Relaxed structures from a DFT study of an adlayer of cod on Ir(111)

They can include metastable forms and reference structures, such as a clean host or a free molecule. Learned potentials proposed many of the starting structures, and made any amorphous part.

A slab (C8H12Ir150), relaxed in rev-vdW-DF2 with the first 100 atoms held:
170
Lattice="13.643 0 0 -6.8215 11.8152 0 0 0 32.5" pbc="T T F"
Ir 1.364 0.788 6
Ir 4.093 0.788 6
Ir 6.821 0.788 6
Ir 9.55 0.788 6
Ir 12.279 0.788 6
Ir 0 3.151 6
Ir 2.729 3.151 6
Ir 5.457 3.151 6
Ir 8.186 3.151 6
Ir 10.914 3.151 6
Ir -1.364 5.514 6
Ir 1.364 5.514 6
Ir 4.093 5.514 6
Ir 6.822 5.514 6
Ir 9.55 5.514 6
Ir -2.729 7.877 6
Ir 0 7.877 6
Ir 2.729 7.877 6
Ir 5.457 7.877 6
Ir 8.186 7.877 6
Ir -4.093 10.24 6
Ir -1.364 10.24 6
Ir 1.364 10.24 6
Ir 4.093 10.24 6
Ir 6.822 10.24 6
Ir 0 0 8.228
Ir 2.729 0 8.228
Ir 5.457 0 8.228
Ir 8.186 0 8.228
Ir 10.914 0 8.228
Ir -1.364 2.363 8.228
Ir 1.364 2.363 8.228
Ir 4.093 2.363 8.228
Ir 6.822 2.363 8.228
Ir 9.55 2.363 8.228
Ir -2.729 4.726 8.228
Ir 0 4.726 8.228
Ir 2.729 4.726 8.228
Ir 5.457 4.726 8.228
Ir 8.186 4.726 8.228
Ir -4.093 7.089 8.228
Ir -1.364 7.089 8.228
Ir 1.364 7.089 8.228
Ir 4.093 7.089 8.228
Ir 6.821 7.089 8.228
Ir -5.457 9.452 8.228
Ir -2.729 9.452 8.228
Ir 0 9.452 8.228
Ir 2.729 9.452 8.228
Ir 5.457 9.452 8.228
Ir 0 1.575 10.456
Ir 2.729 1.575 10.456
Ir 5.457 1.575 10.456
Ir 8.186 1.575 10.456
Ir 10.914 1.575 10.456
Ir -1.364 3.938 10.456
Ir 1.364 3.938 10.456
Ir 4.093 3.938 10.456
Ir 6.822 3.938 10.456
Ir 9.55 3.938 10.456
Ir -2.729 6.301 10.456
Ir 0 6.301 10.456
Ir 2.729 6.301 10.456
Ir 5.457 6.301 10.456
Ir 8.186 6.301 10.456
Ir -4.093 8.665 10.456
Ir -1.364 8.665 10.456
Ir 1.364 8.665 10.456
Ir 4.093 8.665 10.456
Ir 6.821 8.665 10.456
Ir -5.457 11.027 10.456
Ir -2.729 11.027 10.456
Ir 0 11.027 10.456
Ir 2.729 11.027 10.456
Ir 5.457 11.027 10.456
Ir 1.364 0.788 12.684
Ir 4.093 0.788 12.684
Ir 6.821 0.788 12.684
Ir 9.55 0.788 12.684
Ir 12.279 0.788 12.684
Ir 0 3.151 12.684
Ir 2.729 3.151 12.684
Ir 5.457 3.151 12.684
Ir 8.186 3.151 12.684
Ir 10.914 3.151 12.684
Ir -1.364 5.514 12.684
Ir 1.364 5.514 12.684
Ir 4.093 5.514 12.684
Ir 6.822 5.514 12.684
Ir 9.55 5.514 12.684
Ir -2.729 7.877 12.684
Ir 0 7.877 12.684
Ir 2.729 7.877 12.684
Ir 5.457 7.877 12.684
Ir 8.186 7.877 12.684
Ir -4.093 10.24 12.684
Ir -1.364 10.24 12.684
Ir 1.364 10.24 12.684
Ir 4.093 10.24 12.684
Ir 6.822 10.24 12.684
Ir 2.722 0.001 14.897
Ir 5.459 -0.001 14.902
Ir 9.558 2.349 14.899
Ir 1.364 2.359 14.902
Ir 4.091 2.364 14.898
Ir 6.823 2.361 14.902
Ir 12.28 2.354 14.901
Ir -2.726 4.723 14.898
Ir 0.004 4.723 14.894
Ir 2.732 4.729 14.902
Ir 5.453 4.731 14.897
Ir 8.188 4.723 14.895
Ir -4.09 7.087 14.899
Ir -1.36 7.089 14.898
Ir 1.373 7.092 14.901
Ir 4.094 7.106 14.922
Ir 6.817 7.089 14.894
Ir -5.459 9.456 14.894
Ir -2.724 9.452 14.895
Ir 0.016 9.452 14.899
Ir 2.747 9.468 14.94
Ir 5.445 9.459 14.922
Ir 1.378 11.807 14.917
Ir 4.088 11.791 14.94
Ir 6.808 11.806 14.922
Ir 0.009 1.587 17.088
Ir 2.728 1.577 17.084
Ir 5.445 1.583 17.084
Ir 8.156 1.621 17.062
Ir 10.942 1.604 17.072
Ir -1.361 3.945 17.084
Ir 1.364 3.939 17.088
Ir 4.092 3.938 17.084
Ir 6.815 3.949 17.085
Ir 9.552 3.945 17.083
Ir -2.727 6.3 17.082
Ir -0.004 6.295 17.084
Ir 2.724 6.288 17.088
Ir 5.462 6.294 17.079
Ir 8.19 6.293 17.08
Ir 1.353 8.627 17.072
Ir 6.867 8.638 17.051
Ir -4.084 8.665 17.08
Ir -1.369 8.66 17.083
Ir -5.448 11.027 17.079
Ir -2.741 11.028 17.085
Ir -0.055 11.031 17.062
Ir 4.105 8.671 17.202
Ir 5.457 11.014 17.202
Ir 2.669 11.062 17.349
H 8.696 0.99 19.297
C 4.601 9.069 19.263
C 5.36 10.387 19.263
H 0.762 10.874 19.298
C 9.388 0.125 19.371
H 11.019 1.455 19.441
H 5.339 8.264 19.42
H 1.523 8.632 19.444
H 6.428 10.153 19.421
C 1.857 10.709 19.372
C 10.651 0.586 20.041
C 2.092 9.385 20.043
C 3.495 8.84 20.285
C 5.004 11.459 20.284
H 12.715 0.282 20.419
H 3.39 7.751 20.419
H 10.352 1.042 21.007
H 1.548 9.417 21.009
H 3.864 9.221 21.256
H 4.858 10.95 21.256

A slab (C8H12Ir150), relaxed in rev-vdW-DF2 with the first 100 atoms held:
170
Lattice="13.643 0 0 -6.8215 11.8152 0 0 0 32.5" pbc="T T F"
Ir 1.364 0.788 6
Ir 4.093 0.788 6
Ir 6.821 0.788 6
Ir 9.55 0.788 6
Ir 12.279 0.788 6
Ir 0 3.151 6
Ir 2.729 3.151 6
Ir 5.457 3.151 6
Ir 8.186 3.151 6
Ir 10.914 3.151 6
Ir -1.364 5.514 6
Ir 1.364 5.514 6
Ir 4.093 5.514 6
Ir 6.822 5.514 6
Ir 9.55 5.514 6
Ir -2.729 7.877 6
Ir 0 7.877 6
Ir 2.729 7.877 6
Ir 5.457 7.877 6
Ir 8.186 7.877 6
Ir -4.093 10.24 6
Ir -1.364 10.24 6
Ir 1.364 10.24 6
Ir 4.093 10.24 6
Ir 6.822 10.24 6
Ir 0 0 8.228
Ir 2.729 0 8.228
Ir 5.457 0 8.228
Ir 8.186 0 8.228
Ir 10.914 0 8.228
Ir -1.364 2.363 8.228
Ir 1.364 2.363 8.228
Ir 4.093 2.363 8.228
Ir 6.822 2.363 8.228
Ir 9.55 2.363 8.228
Ir -2.729 4.726 8.228
Ir 0 4.726 8.228
Ir 2.729 4.726 8.228
Ir 5.457 4.726 8.228
Ir 8.186 4.726 8.228
Ir -4.093 7.089 8.228
Ir -1.364 7.089 8.228
Ir 1.364 7.089 8.228
Ir 4.093 7.089 8.228
Ir 6.821 7.089 8.228
Ir -5.457 9.452 8.228
Ir -2.729 9.452 8.228
Ir 0 9.452 8.228
Ir 2.729 9.452 8.228
Ir 5.457 9.452 8.228
Ir 0 1.575 10.456
Ir 2.729 1.575 10.456
Ir 5.457 1.575 10.456
Ir 8.186 1.575 10.456
Ir 10.914 1.575 10.456
Ir -1.364 3.938 10.456
Ir 1.364 3.938 10.456
Ir 4.093 3.938 10.456
Ir 6.822 3.938 10.456
Ir 9.55 3.938 10.456
Ir -2.729 6.301 10.456
Ir 0 6.301 10.456
Ir 2.729 6.301 10.456
Ir 5.457 6.301 10.456
Ir 8.186 6.301 10.456
Ir -4.093 8.665 10.456
Ir -1.364 8.665 10.456
Ir 1.364 8.665 10.456
Ir 4.093 8.665 10.456
Ir 6.821 8.665 10.456
Ir -5.457 11.027 10.456
Ir -2.729 11.027 10.456
Ir 0 11.027 10.456
Ir 2.729 11.027 10.456
Ir 5.457 11.027 10.456
Ir 1.364 0.788 12.684
Ir 4.093 0.788 12.684
Ir 6.821 0.788 12.684
Ir 9.55 0.788 12.684
Ir 12.279 0.788 12.684
Ir 0 3.151 12.684
Ir 2.729 3.151 12.684
Ir 5.457 3.151 12.684
Ir 8.186 3.151 12.684
Ir 10.914 3.151 12.684
Ir -1.364 5.514 12.684
Ir 1.364 5.514 12.684
Ir 4.093 5.514 12.684
Ir 6.822 5.514 12.684
Ir 9.55 5.514 12.684
Ir -2.729 7.877 12.684
Ir 0 7.877 12.684
Ir 2.729 7.877 12.684
Ir 5.457 7.877 12.684
Ir 8.186 7.877 12.684
Ir -4.093 10.24 12.684
Ir -1.364 10.24 12.684
Ir 1.364 10.24 12.684
Ir 4.093 10.24 12.684
Ir 6.822 10.24 12.684
Ir 2.733 -0.001 14.898
Ir 5.466 0.003 14.901
Ir 8.187 0.017 14.922
Ir 10.91 0 14.894
Ir -1.366 2.367 14.894
Ir 1.369 2.362 14.895
Ir 4.109 2.363 14.899
Ir 6.84 2.379 14.94
Ir 9.538 2.37 14.921
Ir -0.006 4.727 14.896
Ir 2.731 4.726 14.901
Ir 5.471 4.718 14.917
Ir 8.181 4.702 14.94
Ir 10.901 4.717 14.922
Ir -1.365 7.085 14.901
Ir 1.362 7.09 14.898
Ir 4.095 7.088 14.901
Ir 6.83 7.075 14.899
Ir 9.552 7.08 14.901
Ir -5.455 9.449 14.898
Ir -2.724 9.45 14.894
Ir 5.46 9.449 14.895
Ir 0.003 9.455 14.901
Ir 2.724 9.457 14.896
Ir -6.818 11.813 14.898
Ir 5.446 1.537 17.072
Ir 10.96 1.549 17.051
Ir 0.009 1.576 17.08
Ir 2.724 1.571 17.083
Ir -1.356 3.938 17.079
Ir 1.352 3.939 17.085
Ir 4.038 3.942 17.062
Ir -2.719 6.313 17.088
Ir 0 6.303 17.084
Ir 2.716 6.309 17.084
Ir 5.427 6.347 17.062
Ir 8.213 6.33 17.072
Ir -4.089 8.671 17.084
Ir -1.365 8.665 17.088
Ir 1.363 8.664 17.084
Ir 4.086 8.675 17.085
Ir 6.823 8.671 17.083
Ir -5.455 11.027 17.082
Ir -2.732 11.021 17.084
Ir -0.005 11.014 17.088
Ir 2.733 11.02 17.079
Ir 5.462 11.02 17.08
Ir 8.198 1.583 17.202
Ir 9.55 3.926 17.201
Ir 6.761 3.972 17.349
C 8.697 1.984 19.262
C 9.455 3.303 19.263
H 4.856 3.78 19.299
H 5.962 5.715 19.297
H 9.437 1.18 19.418
H 10.522 3.071 19.422
C 5.951 3.618 19.373
C 6.657 4.852 19.371
H 8.287 6.184 19.435
H 5.618 1.542 19.452
C 6.189 2.296 20.047
C 7.921 5.316 20.038
C 7.593 1.751 20.285
C 9.096 4.376 20.283
H 7.488 0.662 20.417
H 9.985 5.014 20.417
H 5.65 2.331 21.015
H 7.622 5.775 21.002
H 7.965 2.131 21.257
H 8.95 3.868 21.256

A slab (C8H12Ir150), relaxed in rev-vdW-DF2 with the first 100 atoms held:
170
Lattice="13.643 0 0 -6.8215 11.8152 0 0 0 32.5" pbc="T T F"
Ir 1.364 0.788 6
Ir 4.093 0.788 6
Ir 6.821 0.788 6
Ir 9.55 0.788 6
Ir 12.279 0.788 6
Ir 0 3.151 6
Ir 2.729 3.151 6
Ir 5.457 3.151 6
Ir 8.186 3.151 6
Ir 10.914 3.151 6
Ir -1.364 5.514 6
Ir 1.364 5.514 6
Ir 4.093 5.514 6
Ir 6.822 5.514 6
Ir 9.55 5.514 6
Ir -2.729 7.877 6
Ir 0 7.877 6
Ir 2.729 7.877 6
Ir 5.457 7.877 6
Ir 8.186 7.877 6
Ir -4.093 10.24 6
Ir -1.364 10.24 6
Ir 1.364 10.24 6
Ir 4.093 10.24 6
Ir 6.822 10.24 6
Ir 0 0 8.228
Ir 2.729 0 8.228
Ir 5.457 0 8.228
Ir 8.186 0 8.228
Ir 10.914 0 8.228
Ir -1.364 2.363 8.228
Ir 1.364 2.363 8.228
Ir 4.093 2.363 8.228
Ir 6.822 2.363 8.228
Ir 9.55 2.363 8.228
Ir -2.729 4.726 8.228
Ir 0 4.726 8.228
Ir 2.729 4.726 8.228
Ir 5.457 4.726 8.228
Ir 8.186 4.726 8.228
Ir -4.093 7.089 8.228
Ir -1.364 7.089 8.228
Ir 1.364 7.089 8.228
Ir 4.093 7.089 8.228
Ir 6.821 7.089 8.228
Ir -5.457 9.452 8.228
Ir -2.729 9.452 8.228
Ir 0 9.452 8.228
Ir 2.729 9.452 8.228
Ir 5.457 9.452 8.228
Ir 0 1.575 10.456
Ir 2.729 1.575 10.456
Ir 5.457 1.575 10.456
Ir 8.186 1.575 10.456
Ir 10.914 1.575 10.456
Ir -1.364 3.938 10.456
Ir 1.364 3.938 10.456
Ir 4.093 3.938 10.456
Ir 6.822 3.938 10.456
Ir 9.55 3.938 10.456
Ir -2.729 6.301 10.456
Ir 0 6.301 10.456
Ir 2.729 6.301 10.456
Ir 5.457 6.301 10.456
Ir 8.186 6.301 10.456
Ir -4.093 8.665 10.456
Ir -1.364 8.665 10.456
Ir 1.364 8.665 10.456
Ir 4.093 8.665 10.456
Ir 6.821 8.665 10.456
Ir -5.457 11.027 10.456
Ir -2.729 11.027 10.456
Ir 0 11.027 10.456
Ir 2.729 11.027 10.456
Ir 5.457 11.027 10.456
Ir 1.364 0.788 12.684
Ir 4.093 0.788 12.684
Ir 6.821 0.788 12.684
Ir 9.55 0.788 12.684
Ir 12.279 0.788 12.684
Ir 0 3.151 12.684
Ir 2.729 3.151 12.684
Ir 5.457 3.151 12.684
Ir 8.186 3.151 12.684
Ir 10.914 3.151 12.684
Ir -1.364 5.514 12.684
Ir 1.364 5.514 12.684
Ir 4.093 5.514 12.684
Ir 6.822 5.514 12.684
Ir 9.55 5.514 12.684
Ir -2.729 7.877 12.684
Ir 0 7.877 12.684
Ir 2.729 7.877 12.684
Ir 5.457 7.877 12.684
Ir 8.186 7.877 12.684
Ir -4.093 10.24 12.684
Ir -1.364 10.24 12.684
Ir 1.364 10.24 12.684
Ir 4.093 10.24 12.684
Ir 6.822 10.24 12.684
Ir 5.458 0.003 14.894
Ir 8.188 0.002 14.895
Ir 1.363 2.35 14.904
Ir 4.093 2.36 14.903
Ir 6.823 2.363 14.896
Ir 9.557 2.358 14.904
Ir 12.282 2.351 14.901
Ir -2.726 4.724 14.893
Ir 0.004 4.721 14.898
Ir 2.732 4.725 14.894
Ir 5.459 4.727 14.894
Ir 8.186 4.725 14.891
Ir -4.093 7.096 14.905
Ir -1.362 7.089 14.9
Ir 1.367 7.089 14.9
Ir 4.097 7.094 14.902
Ir 6.821 7.095 14.911
Ir -5.465 9.467 14.909
Ir -2.732 9.458 14.891
Ir 0.004 9.452 14.895
Ir 2.738 9.453 14.891
Ir 5.466 9.472 14.923
Ir -4.11 11.802 14.929
Ir 4.11 11.802 14.92
Ir 6.826 11.789 14.969
Ir 0.031 1.615 17.078
Ir 2.748 1.601 17.081
Ir 5.465 1.578 17.083
Ir 8.178 1.581 17.082
Ir 10.877 1.598 17.063
Ir 4.096 3.942 17.085
Ir 6.821 3.941 17.083
Ir 9.547 3.945 17.082
Ir -1.366 3.956 17.079
Ir 1.373 3.957 17.084
Ir -2.727 6.296 17.083
Ir 0.002 6.302 17.082
Ir 2.728 6.304 17.084
Ir 5.452 6.287 17.084
Ir 8.19 6.29 17.081
Ir -4.063 8.647 17.062
Ir 6.806 8.637 17.073
Ir -1.356 8.664 17.08
Ir 1.362 8.662 17.083
Ir 4.075 8.655 17.078
Ir -2.692 11.028 17.065
Ir -0.001 11.029 17.085
Ir 2.69 11.016 17.065
Ir -5.428 11.023 17.388
Ir 5.429 11.048 17.377
H -0.198 1.893 19.113
H 7.01 8.365 19.13
C 12.096 0.216 19.333
H 11.154 0.798 19.316
H -4.343 9.454 19.332
C -5.281 10.038 19.347
C 5.069 10.63 19.508
C -5.074 11.44 19.512
H 4.011 10.348 19.561
H -4.015 11.721 19.569
C -0.435 1.081 19.871
C 7.248 9.176 19.886
C 0.892 0.531 20.377
C 5.921 9.733 20.385
H 1.503 1.416 20.616
H 5.308 8.851 20.633
H -0.878 1.693 20.683
H 7.689 8.57 20.703
H 0.731 0.013 21.34
H 6.081 10.261 21.342

A slab (C8H12Ir150), relaxed in rev-vdW-DF2 with the first 100 atoms held:
170
Lattice="13.643 0 0 -6.8215 11.8152 0 0 0 32.5" pbc="T T F"
Ir 1.364 0.788 6
Ir 4.093 0.788 6
Ir 6.821 0.788 6
Ir 9.55 0.788 6
Ir 12.279 0.788 6
Ir 0 3.151 6
Ir 2.729 3.151 6
Ir 5.457 3.151 6
Ir 8.186 3.151 6
Ir 10.914 3.151 6
Ir -1.364 5.514 6
Ir 1.364 5.514 6
Ir 4.093 5.514 6
Ir 6.822 5.514 6
Ir 9.55 5.514 6
Ir -2.729 7.877 6
Ir 0 7.877 6
Ir 2.729 7.877 6
Ir 5.457 7.877 6
Ir 8.186 7.877 6
Ir -4.093 10.24 6
Ir -1.364 10.24 6
Ir 1.364 10.24 6
Ir 4.093 10.24 6
Ir 6.822 10.24 6
Ir 0 0 8.228
Ir 2.729 0 8.228
Ir 5.457 0 8.228
Ir 8.186 0 8.228
Ir 10.914 0 8.228
Ir -1.364 2.363 8.228
Ir 1.364 2.363 8.228
Ir 4.093 2.363 8.228
Ir 6.822 2.363 8.228
Ir 9.55 2.363 8.228
Ir -2.729 4.726 8.228
Ir 0 4.726 8.228
Ir 2.729 4.726 8.228
Ir 5.457 4.726 8.228
Ir 8.186 4.726 8.228
Ir -4.093 7.089 8.228
Ir -1.364 7.089 8.228
Ir 1.364 7.089 8.228
Ir 4.093 7.089 8.228
Ir 6.821 7.089 8.228
Ir -5.457 9.452 8.228
Ir -2.729 9.452 8.228
Ir 0 9.452 8.228
Ir 2.729 9.452 8.228
Ir 5.457 9.452 8.228
Ir 0 1.575 10.456
Ir 2.729 1.575 10.456
Ir 5.457 1.575 10.456
Ir 8.186 1.575 10.456
Ir 10.914 1.575 10.456
Ir -1.364 3.938 10.456
Ir 1.364 3.938 10.456
Ir 4.093 3.938 10.456
Ir 6.822 3.938 10.456
Ir 9.55 3.938 10.456
Ir -2.729 6.301 10.456
Ir 0 6.301 10.456
Ir 2.729 6.301 10.456
Ir 5.457 6.301 10.456
Ir 8.186 6.301 10.456
Ir -4.093 8.665 10.456
Ir -1.364 8.665 10.456
Ir 1.364 8.665 10.456
Ir 4.093 8.665 10.456
Ir 6.821 8.665 10.456
Ir -5.457 11.027 10.456
Ir -2.729 11.027 10.456
Ir 0 11.027 10.456
Ir 2.729 11.027 10.456
Ir 5.457 11.027 10.456
Ir 1.364 0.788 12.684
Ir 4.093 0.788 12.684
Ir 6.821 0.788 12.684
Ir 9.55 0.788 12.684
Ir 12.279 0.788 12.684
Ir 0 3.151 12.684
Ir 2.729 3.151 12.684
Ir 5.457 3.151 12.684
Ir 8.186 3.151 12.684
Ir 10.914 3.151 12.684
Ir -1.364 5.514 12.684
Ir 1.364 5.514 12.684
Ir 4.093 5.514 12.684
Ir 6.822 5.514 12.684
Ir 9.55 5.514 12.684
Ir -2.729 7.877 12.684
Ir 0 7.877 12.684
Ir 2.729 7.877 12.684
Ir 5.457 7.877 12.684
Ir 8.186 7.877 12.684
Ir -4.093 10.24 12.684
Ir -1.364 10.24 12.684
Ir 1.364 10.24 12.684
Ir 4.093 10.24 12.684
Ir 6.822 10.24 12.684
Ir 0.009 0.019 14.913
Ir 2.727 0.019 14.916
Ir 5.452 0.006 14.899
Ir 8.189 0 14.9
Ir 10.924 0.004 14.9
Ir -1.349 2.363 14.911
Ir 1.369 2.373 14.933
Ir 4.079 2.373 14.927
Ir 6.816 2.364 14.904
Ir 9.555 2.363 14.901
Ir -2.723 4.719 14.906
Ir 0.011 4.719 14.917
Ir 2.728 4.715 14.918
Ir 5.443 4.714 14.921
Ir 8.183 4.722 14.901
Ir -1.363 7.084 14.895
Ir 1.362 7.085 14.894
Ir 4.095 7.083 14.9
Ir 6.821 7.081 14.897
Ir 9.551 7.082 14.897
Ir -5.457 9.454 14.902
Ir -2.731 9.453 14.9
Ir 0 9.452 14.897
Ir 2.732 9.453 14.898
Ir 5.463 9.455 14.899
Ir 5.475 1.561 17.082
Ir 8.189 1.572 17.089
Ir 10.911 1.569 17.084
Ir -1.376 3.94 17.084
Ir 6.83 3.933 17.084
Ir 9.548 3.936 17.09
Ir -2.73 6.3 17.085
Ir -0.017 6.316 17.074
Ir 5.46 6.305 17.084
Ir 8.186 6.295 17.083
Ir 2.746 6.355 17.058
Ir -4.091 8.647 17.082
Ir 6.814 8.645 17.087
Ir -1.364 8.66 17.085
Ir 1.362 8.671 17.08
Ir 4.102 8.679 17.087
Ir -5.455 10.962 17.058
Ir -2.703 11.005 17.077
Ir 0.004 11.024 17.085
Ir 2.733 11.029 17.083
Ir 5.452 11.023 17.084
Ir 2.717 1.521 17.189
Ir 0.009 1.597 17.184
Ir 4.08 3.908 17.187
Ir 1.379 3.982 17.191
C 2.027 1.104 19.193
C 2.042 4.374 19.213
H 2.055 5.487 19.23
H -4.811 11.804 19.203
C 0.582 1.535 19.257
C 3.485 3.94 19.26
H -0.048 0.674 19.544
H 4.123 4.799 19.534
H 4.903 2.423 19.744
H -0.82 3.082 19.705
C 0.145 2.721 20.106
C 3.919 2.758 20.116
C 3.008 1.526 20.291
C 1.076 3.929 20.313
H 3.674 0.668 20.477
H 0.426 4.788 20.542
H -0.103 2.327 21.112
H 4.125 3.154 21.131
H 2.41 1.646 21.213
H 1.685 3.766 21.221

A slab (C8H12Ir150), relaxed in rev-vdW-DF2 with the first 100 atoms held:
170
Lattice="13.643 0 0 -6.8215 11.8152 0 0 0 32.5" pbc="T T F"
Ir 1.364 0.788 6
Ir 4.093 0.788 6
Ir 6.821 0.788 6
Ir 9.55 0.788 6
Ir 12.279 0.788 6
Ir 0 3.151 6
Ir 2.729 3.151 6
Ir 5.457 3.151 6
Ir 8.186 3.151 6
Ir 10.914 3.151 6
Ir -1.364 5.514 6
Ir 1.364 5.514 6
Ir 4.093 5.514 6
Ir 6.822 5.514 6
Ir 9.55 5.514 6
Ir -2.729 7.877 6
Ir 0 7.877 6
Ir 2.729 7.877 6
Ir 5.457 7.877 6
Ir 8.186 7.877 6
Ir -4.093 10.24 6
Ir -1.364 10.24 6
Ir 1.364 10.24 6
Ir 4.093 10.24 6
Ir 6.822 10.24 6
Ir 0 0 8.228
Ir 2.729 0 8.228
Ir 5.457 0 8.228
Ir 8.186 0 8.228
Ir 10.914 0 8.228
Ir -1.364 2.363 8.228
Ir 1.364 2.363 8.228
Ir 4.093 2.363 8.228
Ir 6.822 2.363 8.228
Ir 9.55 2.363 8.228
Ir -2.729 4.726 8.228
Ir 0 4.726 8.228
Ir 2.729 4.726 8.228
Ir 5.457 4.726 8.228
Ir 8.186 4.726 8.228
Ir -4.093 7.089 8.228
Ir -1.364 7.089 8.228
Ir 1.364 7.089 8.228
Ir 4.093 7.089 8.228
Ir 6.821 7.089 8.228
Ir -5.457 9.452 8.228
Ir -2.729 9.452 8.228
Ir 0 9.452 8.228
Ir 2.729 9.452 8.228
Ir 5.457 9.452 8.228
Ir 0 1.575 10.456
Ir 2.729 1.575 10.456
Ir 5.457 1.575 10.456
Ir 8.186 1.575 10.456
Ir 10.914 1.575 10.456
Ir -1.364 3.938 10.456
Ir 1.364 3.938 10.456
Ir 4.093 3.938 10.456
Ir 6.822 3.938 10.456
Ir 9.55 3.938 10.456
Ir -2.729 6.301 10.456
Ir 0 6.301 10.456
Ir 2.729 6.301 10.456
Ir 5.457 6.301 10.456
Ir 8.186 6.301 10.456
Ir -4.093 8.665 10.456
Ir -1.364 8.665 10.456
Ir 1.364 8.665 10.456
Ir 4.093 8.665 10.456
Ir 6.821 8.665 10.456
Ir -5.457 11.027 10.456
Ir -2.729 11.027 10.456
Ir 0 11.027 10.456
Ir 2.729 11.027 10.456
Ir 5.457 11.027 10.456
Ir 1.364 0.788 12.684
Ir 4.093 0.788 12.684
Ir 6.821 0.788 12.684
Ir 9.55 0.788 12.684
Ir 12.279 0.788 12.684
Ir 0 3.151 12.684
Ir 2.729 3.151 12.684
Ir 5.457 3.151 12.684
Ir 8.186 3.151 12.684
Ir 10.914 3.151 12.684
Ir -1.364 5.514 12.684
Ir 1.364 5.514 12.684
Ir 4.093 5.514 12.684
Ir 6.822 5.514 12.684
Ir 9.55 5.514 12.684
Ir -2.729 7.877 12.684
Ir 0 7.877 12.684
Ir 2.729 7.877 12.684
Ir 5.457 7.877 12.684
Ir 8.186 7.877 12.684
Ir -4.093 10.24 12.684
Ir -1.364 10.24 12.684
Ir 1.364 10.24 12.684
Ir 4.093 10.24 12.684
Ir 6.822 10.24 12.684
Ir 1.368 2.356 14.902
Ir 4.1 2.359 14.893
Ir 6.824 2.359 14.895
Ir 9.552 2.355 14.897
Ir 12.282 2.355 14.896
Ir -2.727 4.728 14.903
Ir -0.003 4.729 14.899
Ir 2.728 4.726 14.899
Ir 5.46 4.727 14.897
Ir 8.191 4.726 14.899
Ir -4.09 7.109 14.916
Ir -1.37 7.108 14.913
Ir 1.359 7.093 14.899
Ir 4.094 7.09 14.9
Ir 6.83 7.094 14.9
Ir -5.441 9.462 14.924
Ir -2.73 9.461 14.933
Ir -0.012 9.452 14.911
Ir 2.728 9.453 14.902
Ir 5.467 9.452 14.904
Ir -6.807 11.804 14.918
Ir -4.088 11.803 14.918
Ir -1.373 11.808 14.917
Ir 1.361 11.811 14.907
Ir 4.1 11.811 14.901
Ir -0.002 1.579 17.081
Ir 2.718 1.628 17.058
Ir 5.475 1.591 17.077
Ir 8.188 1.575 17.085
Ir 10.915 1.569 17.083
Ir -1.357 3.919 17.086
Ir 4.097 3.946 17.08
Ir 6.82 3.935 17.085
Ir 9.548 3.921 17.083
Ir 1.354 3.951 17.087
Ir -2.735 6.235 17.059
Ir 0.007 6.298 17.082
Ir 2.727 6.303 17.083
Ir 5.452 6.299 17.085
Ir 8.16 6.277 17.08
Ir 6.807 8.648 17.084
Ir 1.369 8.657 17.083
Ir 4.09 8.662 17.089
Ir 0.012 11.031 17.085
Ir 2.732 11.025 17.089
Ir 5.45 11.023 17.084
Ir -4.083 8.612 17.188
Ir -1.372 8.687 17.183
Ir -5.447 10.997 17.178
Ir -2.739 11.068 17.193
H 3.39 0.764 19.22
H -3.366 7.079 19.196
C -3.388 8.195 19.189
C -3.411 11.465 19.206
C -1.945 8.632 19.254
C -4.85 11.023 19.253
H 1.328 0.065 19.522
H -1.311 7.774 19.537
H 7.378 9.507 19.744
H -0.541 10.165 19.727
C -5.281 9.843 20.114
C -1.515 9.815 20.112
C -4.367 8.614 20.29
C -2.439 11.032 20.305
H 5.038 0.076 20.517
H 8.612 7.755 20.479
H -1.29 9.417 21.122
H -5.484 10.242 21.128
H -3.767 8.737 21.209
H -3.044 10.886 21.219
